Relaxed surfaces of Be5Te4Sb2 (I41/amd)

Miller indices refer to the conventional cell with roughly a = 4.1 Å, c = 62.3 Å. A slab's termination, or an adsorbate's site, needn't be the most stable one. Unless it was free, the lattice is the bulk crystal's, which may come from another functional.

A (101) slab (30 Be, 12 Sb and 24 Te atoms), relaxed in r2SCAN+rVV10:
66
Lattice="4.0611 0 0 -2.0305 31.2368 0 0 0 26.1481" pbc="T T F"
Te 0 11.527 7.187
Sb 0 22.6 7.513
Be 2.031 10.356 7.648
Te 0 17.034 7.556
Be 2.031 15.911 8.114
Te 2.031 26.878 8.068
Be 2.031 21.435 8.353
Te 0 1.171 8.483
Sb 0 6.647 8.653
Be 0 27.907 8.795
Sb 2.031 8.483 9.142
Be 2.031 2.214 9.181
Be 0 12.651 9.362
Te 2.031 14.024 9.556
Be 0 18.191 9.718
Te 2.031 19.585 9.875
Sb 0 24.026 9.882
Be 2.031 25.446 10.054
Te 0 29.591 10.474
Be 2.031 30.98 10.481
Be 0 5.347 10.744
Te 2.031 3.947 10.813
Be 2.031 9.731 11.243
Te 0 11.114 11.307
Be 2.031 15.304 11.653
Te 0 16.698 11.692
Be 2.031 20.829 11.978
Sb 0 22.156 11.973
Te 2.031 26.632 12.218
Be 0 28.035 12.372
Te 0 1.002 12.604
Be 2.031 2.384 12.743
Sb 0 6.447 12.933
Sb 2.031 8.313 13.215
Be 0 12.376 13.405
Te 2.031 13.759 13.544
Be 0 17.962 13.776
Te 2.031 19.365 13.93
Sb 0 23.841 14.176
Be 2.031 25.168 14.17
Te 0 29.299 14.457
Be 2.031 30.693 14.495
Te 2.031 3.647 14.841
Be 0 5.03 14.905
Te 0 10.814 15.335
Be 2.031 9.414 15.404
Be 2.031 15.017 15.667
Te 0 16.407 15.674
Be 2.031 20.552 16.095
Sb 0 21.971 16.266
Te 2.031 26.413 16.274
Be 0 27.806 16.43
Te 0 0.736 16.592
Be 2.031 2.109 16.786
Sb 0 6.277 17.006
Be 0 12.547 16.968
Be 0 18.09 17.353
Sb 2.031 8.114 17.495
Te 2.031 13.589 17.665
Be 2.031 24.563 17.795
Be 2.031 30.086 18.034
Te 2.031 19.119 18.08
Be 0 4.404 18.5
Sb 0 23.397 18.636
Te 0 28.963 18.592
Te 2.031 3.233 18.961

A (1 1 22) slab (60 Be, 24 Sb and 48 Te atoms), relaxed in r2SCAN+rVV10:
132
Lattice="5.7432 0 0 0 44.378 0 0 0 24.7095" pbc="T T F"
Sb 0 15.901 6.858
Sb 1.436 38.09 6.858
Sb 1.763 18.06 6.993
Sb 5.416 40.249 6.993
Te 5.658 11.712 7.153
Te 1.544 21.983 7.248
Te 1.521 33.901 7.153
Te 5.635 44.172 7.248
Te 5.648 3.762 7.28
Te 5.652 7.724 7.281
Te 1.531 25.951 7.28
Te 1.527 29.913 7.281
Be 0.983 13.797 7.606
Be 0.453 35.986 7.606
Be 0.449 19.926 7.795
Be 0.987 42.115 7.795
Be 1.033 1.762 7.891
Be 1.048 5.735 7.912
Be 1.042 9.725 7.851
Be 0.402 23.951 7.891
Be 0.388 27.924 7.912
Be 0.394 31.914 7.851
Sb 2.899 13.735 9.06
Sb 4.28 35.924 9.06
Be 4.299 11.746 9.194
Be 2.774 18.027 9.231
Be 2.88 33.935 9.194
Be 4.405 40.216 9.231
Be 4.318 3.734 9.341
Be 4.32 7.716 9.338
Sb 4.348 16.106 9.263
Te 4.328 19.944 9.331
Be 2.878 21.942 9.291
Be 2.862 25.923 9.341
Be 2.859 29.905 9.338
Sb 2.831 38.295 9.263
Te 2.851 42.133 9.331
Be 4.301 44.131 9.291
Te 2.875 1.751 9.397
Te 2.885 5.733 9.423
Te 2.891 9.729 9.357
Te 4.304 23.94 9.397
Te 4.294 27.922 9.423
Te 4.288 31.918 9.357
Sb 5.731 11.665 11.165
Sb 1.448 33.854 11.165
Be 1.426 9.717 11.348
Be 5.721 15.987 11.304
Te 1.444 17.946 11.294
Be 5.741 19.951 11.345
Te 1.46 21.927 11.331
Be 0.01 31.906 11.348
Be 1.458 38.176 11.304
Te 5.735 40.135 11.294
Be 1.438 42.14 11.345
Te 5.719 44.116 11.331
Be 1.426 1.727 11.392
Te 5.73 3.726 11.374
Be 1.438 5.706 11.419
Te 5.741 7.714 11.39
Sb 1.433 14.037 11.414
Be 0.01 23.916 11.392
Te 1.449 25.915 11.374
Be 5.741 27.895 11.419
Te 1.439 29.903 11.39
Sb 0.003 36.226 11.414
Sb 2.875 9.606 13.295
Te 4.31 15.929 13.32
Be 2.869 17.937 13.29
Te 4.32 19.917 13.335
Be 2.881 21.916 13.318
Sb 4.304 31.795 13.295
Te 2.869 38.118 13.32
Be 4.31 40.126 13.29
Te 2.859 42.106 13.335
Be 4.298 44.105 13.318
Te 2.848 1.716 13.378
Be 4.31 3.692 13.364
Te 2.863 5.697 13.415
Be 4.33 7.656 13.406
Be 2.881 13.926 13.361
Te 4.331 23.905 13.378
Be 2.869 25.881 13.364
Te 4.316 27.886 13.415
Be 2.849 29.845 13.406
Be 4.298 36.115 13.361
Sb 4.32 11.978 13.545
Sb 2.859 34.167 13.545
Te 1.422 17.91 15.287
Te 1.433 21.892 15.312
Te 0.013 40.099 15.287
Te 0.003 44.081 15.312
Be 1.43 1.701 15.418
Te 5.723 3.699 15.378
Sb 5.702 7.537 15.446
Te 1.416 13.914 15.352
Be 5.73 15.927 15.372
Be 5.733 19.909 15.369
Be 0.006 23.89 15.418
Te 1.456 25.888 15.378
Sb 1.477 29.726 15.446
Te 0.02 36.103 15.352
Be 1.449 38.116 15.372
Be 1.446 42.098 15.369
Be 1.534 5.616 15.478
Be 0.008 11.897 15.515
Be 5.645 27.805 15.478
Be 1.428 34.086 15.515
Sb 1.408 9.908 15.65
Sb 0.028 32.097 15.65
Be 3.26 17.908 16.797
Be 3.274 21.881 16.818
Be 3.919 40.097 16.797
Be 3.905 44.07 16.818
Be 3.858 3.717 16.915
Be 3.265 13.919 16.858
Be 3.321 25.906 16.915
Be 3.914 36.108 16.858
Be 3.325 9.846 17.104
Be 3.854 32.035 17.104
Te 4.399 15.919 17.429
Te 4.403 19.881 17.429
Te 2.78 38.108 17.429
Te 2.776 42.07 17.429
Te 2.763 1.66 17.461
Te 4.416 23.849 17.461
Te 4.392 11.931 17.556
Te 2.787 34.12 17.556
Sb 2.544 5.583 17.716
Sb 4.635 27.772 17.716
Sb 4.307 7.742 17.852
Sb 2.872 29.931 17.852

A (103) slab (30 Be, 12 Sb and 24 Te atoms), relaxed in r2SCAN+rVV10 with the first 24 atoms held:
66
Lattice="4.0611 0 0 -2.0305 31.7604 0 0 0 26.1106" pbc="T T F"
Be 0 3.906 10.999
Te 2.031 25.726 11.126
Be 0 27.09 11.392
Be 0 16.851 11.46
Te 2.031 18.214 11.727
Be 2.031 8.275 11.853
Te 0 9.651 12.122
Te 2.031 31.175 12.191
Be 2.031 0.776 12.457
Sb 0 22.708 12.605
Be 2.031 23.96 12.849
Be 2.031 13.738 12.921
Sb 0 4.768 13.237
Te 0 15.1 13.187
Sb 2.031 6.633 13.601
Te 0 28.061 13.651
Be 2.031 29.424 13.917
Be 2.031 19.202 13.989
Sb 0 20.453 14.233
Be 0 10.625 14.381
Te 2.031 11.986 14.647
Te 2.031 1.75 14.716
Be 0 3.127 14.985
Te 2.031 24.947 15.111
Te 2.031 26.455 7.026
Te 2.031 19.14 7.651
Be 0 27.366 7.863
Te 0 10.469 8.036
Be 0 18.001 8.05
Te 0 0.13 8.107
Sb 0 23.283 8.166
Be 2.031 9.241 8.362
Be 2.031 24.766 8.835
Be 2.031 1.067 8.927
Sb 0 5.431 9.038
Te 0 15.841 9.112
Be 2.031 14.662 9.465
Sb 2.031 7.229 9.648
Te 0 28.856 9.717
Be 2.031 30.218 9.914
Be 2.031 20.003 9.998
Sb 0 21.368 10.151
Be 0 11.323 10.324
Te 2.031 12.684 10.679
Te 2.031 2.551 10.787
Be 0 26.331 15.425
Be 0 16.037 15.51
Te 2.031 17.45 15.677
Be 2.031 7.46 15.919
Te 0 8.829 16.059
Te 2.031 30.438 16.144
Be 2.031 22.929 16.371
Be 2.031 0.02 16.488
Sb 0 21.749 16.775
Be 2.031 13.109 16.931
Sb 0 4.134 17.205
Te 0 14.43 17.246
Be 2.031 28.38 17.324
Be 2.031 18.822 17.633
Te 0 27.188 17.723
Sb 2.031 5.915 17.849
Be 0 10.401 17.882
Be 0 2.099 18.465
Te 2.031 11.315 18.677
Sb 0 19.754 18.707
Te 2.031 0.883 18.779

A (102) slab (60 Be, 24 Sb and 48 Te atoms), relaxed in r2SCAN+rVV10 with the first 48 atoms held:
132
Lattice="4.0611 0 0 0 62.8683 0 0 0 26.3612" pbc="T T F"
Sb 2.031 7.358 11.167
Sb 2.031 54.509 11.167
Be 0 40.057 11.332
Be 0 55.774 11.332
Te 2.031 25.731 11.513
Te 2.031 41.448 11.513
Be 0 11.391 11.693
Be 0 27.109 11.693
Te 2.031 12.767 11.872
Te 2.031 59.918 11.872
Be 0 45.577 12.051
Be 0 61.294 12.051
Te 2.031 31.237 12.23
Te 2.031 46.954 12.23
Be 0 16.895 12.41
Be 0 32.612 12.41
Te 2.031 2.555 12.589
Te 2.031 18.272 12.589
Be 0 3.946 12.77
Be 0 51.098 12.77
Sb 2.031 36.645 12.935
Sb 2.031 52.362 12.935
Sb 0 22.813 13.181
Sb 0 38.53 13.181
Be 2.031 8.36 13.345
Be 2.031 24.078 13.345
Te 0 9.752 13.527
Te 0 56.903 13.527
Be 2.031 42.563 13.706
Be 2.031 58.28 13.706
Te 0 28.221 13.885
Te 0 43.939 13.885
Be 2.031 13.881 14.065
Be 2.031 29.598 14.065
Te 0 15.257 14.244
Te 0 62.408 14.244
Be 2.031 0.915 14.423
Be 2.031 48.067 14.423
Te 0 33.727 14.603
Te 0 49.444 14.603
Be 2.031 19.401 14.784
Be 2.031 35.118 14.784
Sb 0 4.949 14.949
Sb 0 20.666 14.949
Sb 2.031 6.833 15.194
Sb 2.031 53.985 15.194
Be 0 39.532 15.359
Be 0 55.249 15.359
Sb 2.031 54.918 6.649
Te 2.031 26.196 7.379
Te 2.031 42.064 7.4
Be 0 55.889 7.633
Te 2.031 13.51 7.716
Te 2.031 60.357 7.741
Be 0 40.866 7.785
Be 0 12.388 8.139
Te 2.031 31.695 8.117
Te 2.031 47.571 8.116
Be 0 27.159 8.155
Te 2.031 2.951 8.381
Te 2.031 18.917 8.461
Be 0 61.348 8.485
Sb 2.031 37.099 8.633
Be 0 46.406 8.589
Sb 0 23.107 8.721
Sb 2.031 53.053 8.711
Be 0 17.788 8.946
Be 0 32.69 8.873
Be 0 4.036 8.955
Sb 0 38.92 9.174
Be 0 51.907 9.18
Te 0 10.314 9.342
Be 2.031 24.624 9.289
Te 0 57.408 9.506
Be 2.031 9.123 9.611
Be 2.031 43.064 9.635
Be 2.031 58.792 9.658
Te 0 28.764 9.91
Te 0 44.426 9.893
Be 2.031 14.439 10.035
Be 2.031 30.137 10.017
Te 0 0.086 10.247
Te 0 15.776 10.248
Be 2.031 1.445 10.376
Be 2.031 48.575 10.354
Te 0 34.306 10.618
Te 0 49.98 10.575
Be 2.031 19.936 10.731
Be 2.031 35.707 10.667
Sb 0 21.313 10.814
Sb 0 5.483 10.852
Te 2.031 25.202 15.539
Te 2.031 40.896 15.486
Be 0 10.84 15.79
Te 2.031 12.214 15.841
Be 0 26.605 15.764
Te 2.031 59.412 15.866
Be 0 45.046 16.1
Be 0 60.766 16.113
Te 2.031 30.754 16.226
Te 2.031 46.422 16.217
Be 0 16.376 16.478
Be 0 32.118 16.482
Te 2.031 2.067 16.593
Te 2.031 17.761 16.606
Be 0 3.414 16.839
Be 0 50.614 16.787
Be 2.031 23.275 16.929
Sb 2.031 36.296 16.92
Be 2.031 42.498 17.246
Be 2.031 57.4 17.152
Sb 2.031 52.169 17.299
Be 2.031 7.99 17.366
Sb 0 22.129 17.399
Sb 0 38.128 17.413
Be 2.031 28.773 17.529
Te 0 9.292 17.602
Be 2.031 13.806 17.615
Te 0 56.25 17.627
Be 2.031 0.061 17.878
Be 2.031 48.071 17.941
Te 0 27.608 18.002
Te 0 43.486 18.003
Be 2.031 34.35 18.313
Te 0 14.801 18.365
Te 0 61.78 18.352
Be 2.031 19.288 18.475
Te 0 33.153 18.701
Te 0 49.054 18.701
Sb 0 4.406 19.102
Sb 2.031 6.258 19.173
Sb 0 20.259 19.457
